Relaxed structures: C2/c Al2Ge2O7(110) on F-43m CdS(110)

2 cells of Al2Ge2O7(110) on 4 of CdS(110), with [1-10] along [1-1-1]; the film is strained by +2.8% and −4.5% in the plane and +0.6% along its normal. The learned potential PET-MAD placed the film on the substrate, for up to three pairs of terminations. DFT then relaxed up to 6 Å on each side of the interface, with the rest of the substrate held and the rest of the film rigid, and the same atoms of each slab alone.

The interface (32 Al, 44 Cd, 32 Ge, 112 O and 44 S atoms), relaxed in r2SCAN+rVV10:
264
Lattice="8.2902 5.862 0 -8.2902 5.862 0 0 0 56" pbc="T T F"
S -2.065 1.59 6.782
S 2.08 1.59 6.782
S -2.065 7.452 6.782
S 2.08 7.452 6.782
Cd 0.007 0.443 7.431
Cd -4.138 6.305 7.431
Cd 0.007 6.305 7.431
Cd 4.152 6.305 7.431
Cd -2.067 2.965 8.879
Cd 2.078 2.965 8.879
Cd -2.067 8.827 8.879
Cd 2.078 8.827 8.879
S -4.14 4.418 9.048
S 0.006 4.418 9.048
S 4.151 4.418 9.048
S 0.005 10.28 9.048
S -2.069 1.511 11.02
S 2.076 1.511 11.02
S -2.069 7.373 11.02
S 2.076 7.373 11.02
Cd 0.003 0.048 11.114
Cd -4.142 5.91 11.114
Cd 0.003 5.91 11.114
Cd 4.149 5.91 11.114
Cd -2.072 2.931 13.124
Cd 2.072 2.931 13.124
S -4.145 4.396 13.124
S 0 4.396 13.124
S 4.145 4.396 13.124
Cd -2.073 8.793 13.124
Cd 2.072 8.793 13.124
S 0 10.258 13.124
Cd 0 0 15.197
S -2.073 1.466 15.197
S 2.073 1.466 15.197
Cd -4.145 5.862 15.197
Cd 0 5.862 15.197
Cd 4.145 5.862 15.197
S -2.072 7.327 15.197
S 2.072 7.327 15.197
Cd -2.072 2.931 17.269
Cd 2.072 2.931 17.269
S -4.145 4.396 17.269
S 0 4.396 17.269
S 4.145 4.396 17.269
Cd -2.073 8.793 17.269
Cd 2.072 8.793 17.269
S 0 10.258 17.269
Cd 0 0 19.342
S -2.073 1.466 19.342
S 2.073 1.466 19.342
Cd -4.145 5.862 19.342
Cd 0 5.862 19.342
Cd 4.145 5.862 19.342
S -2.072 7.327 19.342
S 2.072 7.327 19.342
Cd -2.072 2.931 21.414
Cd 2.072 2.931 21.414
S -4.145 4.396 21.414
S 0 4.396 21.414
S 4.145 4.396 21.414
Cd -2.073 8.793 21.414
Cd 2.072 8.793 21.414
S 0 10.258 21.414
S -6.223 7.163 23.35
S 2.102 7.247 23.396
Cd -0.053 5.87 23.478
Cd 4.231 5.869 23.455
Cd 8.154 5.896 23.455
S -2.076 7.37 23.512
S -2.108 1.599 23.56
Cd -4.055 5.789 23.595
Cd 1.911 2.958 25.17
Cd 2.346 8.879 25.284
S 4.029 4.248 25.405
S 0.132 10.118 25.366
S -0.106 4.381 25.574
Cd -2.09 8.757 25.684
Cd -2.204 2.935 25.892
S -4.07 4.639 25.904
S 6.197 6.37 26.791
Cd 0.109 6.295 27.198
Cd 3.597 5.874 27.262
S 2.136 1.666 27.406
Cd -7.853 5.593 27.407
S 2.092 7.767 27.47
S -1.88 7.585 27.843
Cd -3.904 6.211 28.189
O 1.852 4.992 28.734
O -2.361 2.486 28.909
Ge 2.159 3.234 29.026
Ge 6.309 6.647 28.959
O 7.884 6.002 29.47
O 3.774 3.178 29.6
O 4.954 5.803 29.719
O 0.732 2.918 29.969
O -1.812 4.913 30.188
Al 1.792 6.032 30.218
O -4.406 6.452 30.309
O 2.507 7.575 30.335
Al -2.369 3.321 30.396
O -0.158 9.272 30.479
Al -3.769 8.037 30.878
Al 0.358 10.871 30.874
O -6.109 4.532 31.005
O -2.055 7.47 31.188
O -1.383 2.234 31.448
O 2.778 5.048 31.352
Ge 4.555 5.232 31.354
O 0.474 5.873 31.43
Ge -1.306 5.939 31.483
Ge 2.799 8.817 31.467
Ge 0.399 2.278 31.558
O -3.695 3.058 31.55
O -7.165 6.557 31.659
O -3.001 9.553 31.664
Al -5.363 6.054 31.756
Al -1.214 8.995 31.82
O -4.907 7.807 32.317
O -0.772 10.767 32.349
O 4.818 6.365 32.588
Al -2.602 1.96 32.793
O 0.735 3.401 32.772
Al 1.619 4.876 32.757
O -1.704 5.389 33.084
O 2.358 8.515 33.123
O -4.613 5.27 33.159
O -0.534 8.12 33.225
O -1.163 1.341 33.873
O 3.024 4.272 33.867
Ge -3.148 4.866 33.929
Ge 0.983 7.806 33.932
Ge 3.441 2.545 33.98
Ge 7.582 5.486 33.997
O -2.768 3.142 34.129
O 1.429 6.089 34.067
O -3.335 8.081 34.697
O 0.81 11.012 34.697
O 2.065 1.868 34.802
O 6.21 4.799 34.802
Al -1.318 2.501 35.237
Al 2.827 5.432 35.237
O -0.412 3.963 35.354
O 3.733 6.894 35.354
O -3.115 5.503 35.586
O 1.031 8.434 35.586
Al -2.55 7.22 36.002
Al 1.595 10.151 36.002
O -4.956 3.719 36.208
O -0.811 6.65 36.208
O -0.192 1.4 36.369
Ge 1.578 1.497 36.43
O 3.954 4.331 36.369
Ge 5.723 4.428 36.43
O -2.445 2.257 36.645
Ge -0.069 5.088 36.583
O 1.7 5.188 36.645
Ge 4.076 8.018 36.583
O -5.966 5.799 36.806
O -1.821 8.73 36.806
Al -4.228 5.229 37.014
Al -0.083 8.16 37.014
O -3.661 6.946 37.431
O 0.484 9.877 37.431
O 1.924 2.622 37.657
O 6.069 5.553 37.657
Al -1.319 1.154 37.777
Al 2.827 4.085 37.777
O -0.559 4.721 38.21
O 3.586 7.652 38.21
O -3.449 4.37 38.325
O 0.697 7.301 38.325
O 0.064 0.491 38.924
O 4.209 3.422 38.924
Ge -1.927 4.013 39.015
Ge 2.218 6.944 39.015
Ge -3.635 7.58 39.079
Ge 0.51 10.511 39.079
O -1.482 2.309 39.164
O 2.663 5.24 39.164
O -2.117 7.225 39.773
O 2.028 10.156 39.773
O -5.008 6.874 39.879
O -0.863 9.805 39.879
Al -0.1 1.644 40.313
Al 4.045 4.576 40.313
O 0.806 3.107 40.43
O 4.951 6.038 40.43
O -1.897 4.647 40.662
O 2.249 7.578 40.662
Al -1.332 6.364 41.079
Al 2.813 9.295 41.079
O -3.738 2.863 41.284
O 0.407 5.794 41.284
O -7.264 6.406 41.445
O -3.119 9.337 41.445
Ge -5.495 6.503 41.506
Ge -1.35 9.434 41.506
O -1.227 1.401 41.721
Ge 1.149 4.231 41.659
O 2.918 4.332 41.721
Ge 5.294 7.162 41.659
O -4.748 4.943 41.883
O -0.603 7.874 41.883
Al -3.01 4.373 42.09
Al 1.135 7.304 42.09
O -2.444 6.09 42.507
O 1.702 9.021 42.507
O -5.148 7.628 42.733
O -1.004 10.559 42.733
Al -0.101 0.298 42.853
Al 4.045 3.229 42.853
O 0.659 3.865 43.286
O 4.804 6.796 43.286
O -2.231 3.514 43.402
O 1.914 6.445 43.402
O -6.97 5.524 43.991
O -2.825 8.455 43.991
Ge -0.714 3.189 44.112
Ge 3.431 6.12 44.112
O -0.247 1.462 44.243
O 3.898 4.394 44.243
Ge -2.401 6.733 44.153
Ge 1.744 9.664 44.153
O -0.857 6.376 44.767
O 3.288 9.307 44.767
O -3.808 6.143 45.011
O 0.337 9.074 45.011
Al 1.179 0.862 45.321
Al 5.324 3.793 45.321
O 2.153 2.288 45.449
O 6.298 5.219 45.449
O -0.603 3.759 45.767
O 3.542 6.69 45.767
Al -0.251 5.573 46.228
Al 3.894 8.504 46.228
O -2.565 2.167 46.303
O 1.58 5.098 46.303
Ge 2.263 3.537 46.593
O -6.087 5.608 46.565
Ge -4.268 5.691 46.623
Ge 6.408 6.468 46.593
O -1.942 8.539 46.565
Ge -0.123 8.621 46.623
O -0.041 0.802 46.826
O 4.104 3.733 46.826
O -3.651 4.127 47.017
O 0.494 7.058 47.017
Al -1.871 3.72 47.203
Al 2.274 6.651 47.203
O -1.427 5.362 47.474
O 2.719 8.293 47.474
Al -7.282 5.324 47.855
O -4.048 6.843 47.871
Al -3.137 8.256 47.855
O 0.097 9.774 47.871
O 1.716 2.994 48.167
O 5.861 5.925 48.167
Ge 0.338 1.983 48.463
O -1.17 2.724 48.544
Ge 4.484 4.914 48.463
O 2.975 5.655 48.544
O -7.388 6.404 49.218
O -3.243 9.335 49.218

The strained slab of C2/c Al2Ge2O7(110) alone (32 Al, 32 Ge and 112 O atoms), relaxed in r2SCAN+rVV10:
176
Lattice="8.2902 5.862 0 -8.2902 5.862 0 0 0 33.6" pbc="T T F"
O -2.264 2.091 6.633
O 1.882 5.021 6.635
O 3.904 2.783 7.377
O 8.047 5.713 7.376
Ge 2.432 3.621 7.464
Ge 6.576 6.553 7.463
O 1.044 2.621 7.781
O 5.188 5.553 7.78
O -1.546 4.62 7.92
O 2.598 7.551 7.919
Al -2.474 3.198 7.977
Al 1.672 6.129 7.978
O -5.817 4.686 8.645
O -1.671 7.617 8.644
O -3.586 6.161 8.811
Al -3.515 7.941 8.758
O 0.558 9.093 8.809
Al 0.629 10.873 8.757
O -1.369 1.89 9.045
O 2.776 4.821 9.046
Ge -1.628 5.891 9.086
Ge 2.515 8.822 9.086
O -3.696 2.948 9.233
O 0.449 5.88 9.234
Ge 0.447 2.148 9.361
Ge 4.592 5.08 9.361
Al -5.145 6.004 9.708
O -7.051 6.483 9.658
Al -1 8.935 9.708
O -2.906 9.414 9.658
O -4.912 7.83 10.062
O -0.767 10.761 10.062
Al -2.721 1.948 10.507
O 0.552 3.384 10.502
Al 1.424 4.879 10.508
O 4.697 6.315 10.502
O -1.779 5.484 10.796
O 2.366 8.414 10.795
O -4.742 5.202 11.195
O -0.597 8.134 11.194
O -1.186 1.33 11.589
O 2.958 4.26 11.589
Ge 3.443 2.551 11.739
Ge -3.148 4.852 11.695
Ge 7.588 5.482 11.739
Ge 0.996 7.783 11.696
O -2.738 3.134 11.85
O 1.406 6.064 11.851
O -3.329 8.074 12.444
O 0.816 11.005 12.444
O 2.07 1.861 12.55
O 6.215 4.792 12.55
Al -1.312 2.494 12.984
Al 2.833 5.425 12.984
O -0.406 3.956 13.102
O 3.739 6.887 13.102
O -3.109 5.496 13.334
O 1.036 8.427 13.334
Al -2.544 7.213 13.75
Al 1.601 10.144 13.75
O -4.95 3.712 13.956
O -0.805 6.643 13.956
O -0.186 1.393 14.117
O 3.959 4.324 14.117
Ge 1.583 1.49 14.178
Ge 5.728 4.421 14.178
Ge -0.063 5.08 14.33
Ge 4.082 8.011 14.33
O -2.439 2.25 14.393
O 1.706 5.181 14.393
O -5.96 5.792 14.554
O -1.815 8.723 14.554
Al -4.222 5.222 14.761
Al -0.077 8.153 14.761
O -3.656 6.939 15.178
O 0.489 9.87 15.178
O 1.929 2.615 15.405
O 6.075 5.546 15.405
Al -1.313 1.147 15.525
Al 2.832 4.078 15.525
O -0.553 4.714 15.958
O 3.592 7.645 15.958
O -3.443 4.363 16.073
O 0.702 7.294 16.073
O 0.07 0.484 16.672
O 4.215 3.415 16.672
Ge -1.922 4.006 16.762
Ge 2.223 6.937 16.762
Ge -3.63 7.573 16.826
Ge 0.515 10.504 16.826
O -1.476 2.302 16.912
O 2.669 5.233 16.912
O -2.111 7.218 17.521
O 2.034 10.149 17.521
O -5.002 6.867 17.626
O -0.857 9.798 17.626
Al -0.094 1.637 18.061
Al 4.051 4.569 18.061
O 0.812 3.1 18.178
O 4.957 6.031 18.178
O -1.891 4.64 18.41
O 2.254 7.571 18.41
Al -1.326 6.357 18.826
Al 2.819 9.288 18.826
O -3.732 2.856 19.032
O 0.413 5.787 19.032
O -7.258 6.399 19.193
O -3.113 9.33 19.193
Ge -5.489 6.496 19.254
Ge -1.344 9.427 19.254
Ge 1.155 4.224 19.407
Ge 5.3 7.155 19.407
O -1.221 1.394 19.469
O 2.924 4.325 19.469
O -4.742 4.936 19.631
O -0.597 7.867 19.631
Al -3.004 4.366 19.838
Al 1.141 7.297 19.838
O -2.438 6.082 20.255
O 1.707 9.014 20.255
O -5.143 7.621 20.481
O -0.998 10.552 20.481
Al -0.095 0.291 20.601
Al 4.05 3.222 20.601
O 0.664 3.858 21.034
O 4.809 6.789 21.034
O -2.225 3.507 21.149
O 1.92 6.438 21.149
O -6.965 5.517 21.739
O -2.82 8.448 21.739
Ge -0.709 3.182 21.86
Ge 3.436 6.113 21.86
Ge -2.395 6.726 21.9
Ge 1.75 9.657 21.9
O -0.241 1.456 21.991
O 3.904 4.386 21.991
O -0.851 6.369 22.514
O 3.294 9.3 22.514
O -3.803 6.136 22.759
O 0.342 9.067 22.759
Al 1.185 0.855 23.069
Al 5.33 3.786 23.069
O 2.159 2.281 23.196
O 6.304 5.212 23.196
O -0.598 3.752 23.514
O 3.547 6.683 23.514
Al -0.246 5.566 23.976
Al 3.899 8.497 23.976
O -2.559 2.16 24.051
O 1.586 5.091 24.051
Ge 2.269 3.53 24.34
O -6.082 5.601 24.313
Ge 6.414 6.461 24.34
O -1.936 8.532 24.313
Ge -4.263 5.683 24.371
Ge -0.118 8.614 24.371
O -0.035 0.795 24.573
O 4.11 3.726 24.573
O -3.645 4.12 24.764
O 0.5 7.051 24.764
Al -1.865 3.713 24.951
Al 2.28 6.644 24.951
O -1.421 5.355 25.222
O 2.724 8.286 25.222
Al -7.276 5.317 25.602
O -4.043 6.836 25.619
Al -3.131 8.249 25.602
O 0.102 9.767 25.619
O 1.722 2.987 25.915
O 5.867 5.918 25.915
Ge 0.344 1.976 26.211
Ge 4.489 4.907 26.211
O -1.164 2.717 26.292
O 2.981 5.648 26.292
O -7.382 6.397 26.966
O -3.237 9.328 26.966
